Relaxed structures from a DFT study of Fe on Zr's site in ZrO2 (P21/c)

They can include metastable forms, forms that only their symmetry keeps from distorting, and reference structures, such as a clean host or a free molecule. Many lattices were held, and may come from another functional. Learned potentials proposed many of the starting structures, and made any amorphous part.

A supercell with the defect (1 Fe, 96 O and 47 Zr atoms, net moment 4 μB), relaxed in HSE06:
144
Lattice="-4.2917 -10.4497 -5.2508 4.2917 -10.4497 5.2508 -11.1685 5.2249 5.2802" pbc="T T T"
Zr -3.396 -10.298 -3.769
O -4.941 -9.11 -2.803
O -4.492 -6.563 -2.491
O -4.518 -11.777 -2.44
O -2.62 -9.563 -1.851
O -2.603 -4.326 -1.851
O -2.606 -14.775 -1.836
O -7.761 -9.528 -1.841
Zr -6.069 -10.673 -1.507
Zr -6.043 -5.435 -1.506
Zr -3.815 -13.289 -1.093
Zr -8.958 -8.055 -1.086
Zr -3.802 -8.077 -1.121
O -2.113 -17.403 -0.794
O -2.098 -12.174 -0.783
O -7.268 -12.147 -0.76
O -12.418 -6.935 -0.76
O -7.257 -6.92 -0.769
O -2.106 -6.938 -0.789
O -0.249 -19.873 -0.3
O -5.375 -14.416 -0.111
O -0.204 -14.427 -0.126
O -10.515 -9.178 -0.109
O -5.366 -9.176 -0.132
O -0.238 -9.184 -0.13
O -10.541 -3.963 -0.11
O -0.223 -4.003 -0.123
O -5.358 -3.94 -0.13
O -10.077 -6.499 0.142
O -4.925 -6.488 0.14
O -4.931 -11.725 0.161
O -3.038 -13.972 0.797
O -8.183 -8.747 0.797
O -3.035 -8.747 0.784
O -13.42 -3.529 0.784
O -8.195 -3.526 0.793
O -3.024 -3.511 0.762
Zr -1.361 -18.072 1.107
Zr -6.496 -12.839 1.122
Zr -1.337 -12.847 1.111
Zr -11.64 -7.629 1.119
Zr -6.487 -7.609 1.117
Zr -1.344 -7.606 1.101
Zr -11.684 -2.403 1.101
Zr -6.487 -2.393 1.105
Zr -1.317 -2.36 1.098
Zr -4.241 -15.454 1.538
Zr 0.904 -15.466 1.523
Zr -9.396 -10.228 1.544
Zr -4.242 -10.227 1.535
Zr 0.869 -10.209 1.492
Zr -9.404 -5.005 1.542
Zr -4.237 -4.982 1.514
Zr 0.911 -5.002 1.522
Zr -4.245 0.215 1.535
O -2.531 -16.592 1.845
O -2.527 -11.351 1.848
O -2.538 -6.123 1.838
O -7.694 -0.903 1.844
O -7.695 -11.356 1.866
O -12.816 -6.13 1.868
O -7.699 -6.141 1.869
O -2.55 -0.906 1.86
O -5.805 -14.337 2.512
O -0.642 -14.326 2.498
O -10.956 -9.109 2.526
O -5.8 -9.108 2.515
O -0.601 -9.099 2.516
O -10.973 -3.881 2.515
O -5.805 -3.882 2.494
O -0.641 -3.875 2.509
O -5.81 1.345 2.51
O -5.36 -17.014 2.755
O -10.51 -11.77 2.773
O -5.361 -11.794 2.778
O -0.188 -11.774 2.752
O -10.497 -6.571 2.783
O -5.363 -6.563 2.784
O -0.213 -6.565 2.759
O -10.525 -1.336 2.77
O -5.362 -1.338 2.756
O -8.61 -14.762 3.407
O -3.468 -14.772 3.415
O 1.753 -9.585 3.402
O -8.618 -9.53 3.44
O -3.46 -9.535 3.416
O -8.631 -4.317 3.421
O -3.464 -4.3 3.398
O -8.633 0.91 3.425
Zr -6.929 -15.911 3.741
Zr -12.071 -10.68 3.747
Zr -1.769 -10.683 3.742
Zr -12.086 -5.454 3.743
Zr -6.929 -5.445 3.747
Zr -1.773 -5.438 3.725
Zr -6.939 -0.205 3.735
Zr -6.936 -10.691 3.758
Zr -12.074 -0.23 3.758
Zr -9.876 -13.345 4.135
Zr 0.551 -13.248 4.15
Zr -4.682 -13.292 4.166
Zr -9.822 -8.057 4.18
Zr -4.677 -8.065 4.168
Zr 0.473 -8.039 4.174
Zr -9.834 -2.83 4.162
Zr -4.676 -2.83 4.15
Zr -9.871 2.426 4.22
O 2.268 -12.12 4.448
O -8.146 -12.18 4.472
O -2.974 -12.157 4.473
O -8.139 -6.899 4.541
O -2.976 -6.919 4.481
O -8.132 -1.707 4.466
O -1.09 -9.182 5.126
O -6.232 -3.958 5.107
O -6.252 -9.175 5.159
O -10.966 -11.779 5.402
O -5.811 -11.729 5.399
O -0.63 -11.717 5.378
O -10.939 -6.495 5.412
O -5.795 -6.51 5.449
O -0.621 -6.514 5.376
O -10.942 -1.293 5.408
O -5.792 -1.265 5.387
O -10.789 3.751 5.601
O -3.901 -8.754 6.039
O 1.236 -8.741 6.028
O -9.068 -3.522 6.049
O -3.901 -3.528 6.033
O -9.013 1.651 6.049
O -9.064 -8.712 6.091
Zr -7.347 -7.622 6.408
Zr -2.21 -7.618 6.365
Zr -7.356 -2.373 6.357
Zr -5.105 -10.228 6.808
Zr -5.119 -4.979 6.795
O -8.559 -11.354 7.101
O -3.432 -6.161 7.124
O -8.564 -0.921 7.125
O -8.543 -6.065 7.158
O -6.639 -3.817 7.695
O -6.657 -9.067 7.786
O -6.37 -6.454 8.142
Fe -7.922 -5.385 8.798

A supercell with the defect (1 Fe, 96 O and 47 Zr atoms, net moment 6 μB), relaxed in HSE06:
144
Lattice="-4.2917 -10.4497 -5.2508 4.2917 -10.4497 5.2508 -11.1685 5.2249 5.2802" pbc="T T T"
Zr -3.395 -10.259 -3.758
O -4.947 -9.119 -2.762
O -4.489 -6.572 -2.497
O -4.511 -11.797 -2.45
O -2.587 -4.241 -1.851
O -2.609 -14.78 -1.828
O -7.769 -9.56 -1.837
O -2.617 -9.552 -1.842
Zr -6.06 -10.667 -1.51
Zr -6.073 -5.478 -1.524
Zr -3.808 -13.294 -1.075
Zr -8.971 -8.068 -1.085
Zr -3.803 -8.068 -1.106
O -2.097 -17.4 -0.795
O -7.256 -12.161 -0.786
O -2.106 -12.163 -0.777
O -7.26 -6.953 -0.777
O -12.413 -6.927 -0.76
O -2.113 -6.914 -0.782
O -0.217 -19.692 -0.167
O -5.374 -14.414 -0.109
O -0.22 -14.409 -0.12
O -10.528 -9.179 -0.106
O -5.373 -9.183 -0.124
O -0.229 -9.172 -0.13
O -10.531 -3.957 -0.104
O -5.389 -3.963 -0.126
O -0.251 -3.951 -0.122
O -10.076 -6.499 0.144
O -4.93 -6.492 0.136
O -4.933 -11.722 0.154
O -3.036 -3.498 0.749
O -3.042 -13.968 0.805
O -8.193 -8.746 0.8
O -3.043 -8.736 0.792
O -13.359 -3.523 0.811
O -8.199 -3.51 0.809
Zr -1.33 -18.092 1.088
Zr -6.497 -12.844 1.119
Zr -1.339 -12.835 1.1
Zr -11.648 -7.619 1.124
Zr -6.489 -7.612 1.119
Zr -1.335 -7.614 1.104
Zr -11.657 -2.387 1.123
Zr -6.502 -2.382 1.123
Zr -1.28 -2.404 1.161
Zr -4.243 -15.462 1.539
Zr 0.911 -15.448 1.517
Zr -9.395 -10.229 1.548
Zr -4.246 -10.226 1.536
Zr 0.911 -10.227 1.522
Zr -9.401 -5.005 1.546
Zr -4.226 -4.991 1.529
Zr 0.928 -5.005 1.523
Zr -4.245 0.22 1.53
O -2.532 -16.592 1.84
O -2.537 -11.347 1.843
O -2.532 -6.122 1.845
O -2.523 -0.904 1.793
O -7.69 -11.356 1.86
O -12.832 -6.128 1.871
O -7.689 -6.127 1.853
O -7.696 -0.892 1.85
O -5.804 -14.332 2.516
O -0.664 -14.345 2.511
O -10.958 -9.108 2.528
O -5.807 -9.104 2.514
O -0.65 -9.113 2.506
O -10.962 -3.878 2.524
O -5.799 -3.878 2.506
O -0.639 -3.886 2.519
O -5.809 1.345 2.514
O -5.357 -17.018 2.766
O -10.507 -11.792 2.772
O -5.358 -11.792 2.777
O -0.214 -11.809 2.752
O -10.504 -6.565 2.777
O -5.356 -6.563 2.77
O -0.206 -6.574 2.757
O -10.523 -1.332 2.78
O -5.363 -1.336 2.757
O -8.618 -14.76 3.42
O -3.479 -14.786 3.429
O 1.686 -9.556 3.415
O -8.625 -9.544 3.433
O -3.477 -9.548 3.424
O -8.628 -4.32 3.431
O -3.461 -4.31 3.407
O -8.64 0.917 3.434
Zr -6.922 -15.898 3.746
Zr -1.774 -10.668 3.731
Zr -1.768 -5.458 3.741
Zr -12.079 -5.444 3.749
Zr -6.922 -5.447 3.745
Zr -6.94 -0.205 3.741
Zr -12.066 -10.678 3.755
Zr -6.925 -10.679 3.756
Zr -12.071 -0.214 3.76
Zr 0.397 -13.321 4.142
Zr -9.841 -13.31 4.176
Zr -4.676 -13.287 4.168
Zr -9.82 -8.056 4.176
Zr -4.684 -8.062 4.169
Zr 0.488 -8.068 4.155
Zr -9.831 -2.834 4.171
Zr -4.675 -2.833 4.161
Zr -9.865 2.448 4.186
O 2.214 -12.042 4.433
O -8.13 -12.157 4.497
O -2.958 -12.167 4.475
O -8.119 -6.926 4.493
O -2.971 -6.934 4.476
O -8.126 -1.706 4.478
O -1.088 -9.191 5.135
O -6.239 -3.957 5.136
O -6.24 -9.182 5.15
O -10.941 -11.728 5.404
O -5.792 -11.723 5.404
O -0.615 -11.732 5.374
O -10.944 -6.492 5.405
O -5.788 -6.499 5.406
O -0.636 -6.501 5.387
O -10.941 -1.264 5.405
O -5.789 -1.266 5.389
O -10.873 3.832 5.531
O 1.236 -8.731 6.046
O -3.908 -3.517 6.043
O -9.06 -8.733 6.063
O -3.905 -8.739 6.05
O -9.064 -3.509 6.061
O -9.045 1.688 6.061
Zr -7.358 -7.589 6.403
Zr -2.202 -7.616 6.366
Zr -7.351 -2.38 6.361
Zr -5.113 -10.21 6.805
Zr -5.113 -5.013 6.805
O -8.563 -11.343 7.128
O -8.556 -6.109 7.118
O -3.4 -6.13 7.109
O -8.549 -0.905 7.118
O -6.675 -9.081 7.784
O -6.679 -3.86 7.754
O -6.243 -6.514 8.053
Fe -7.782 -5.238 8.803
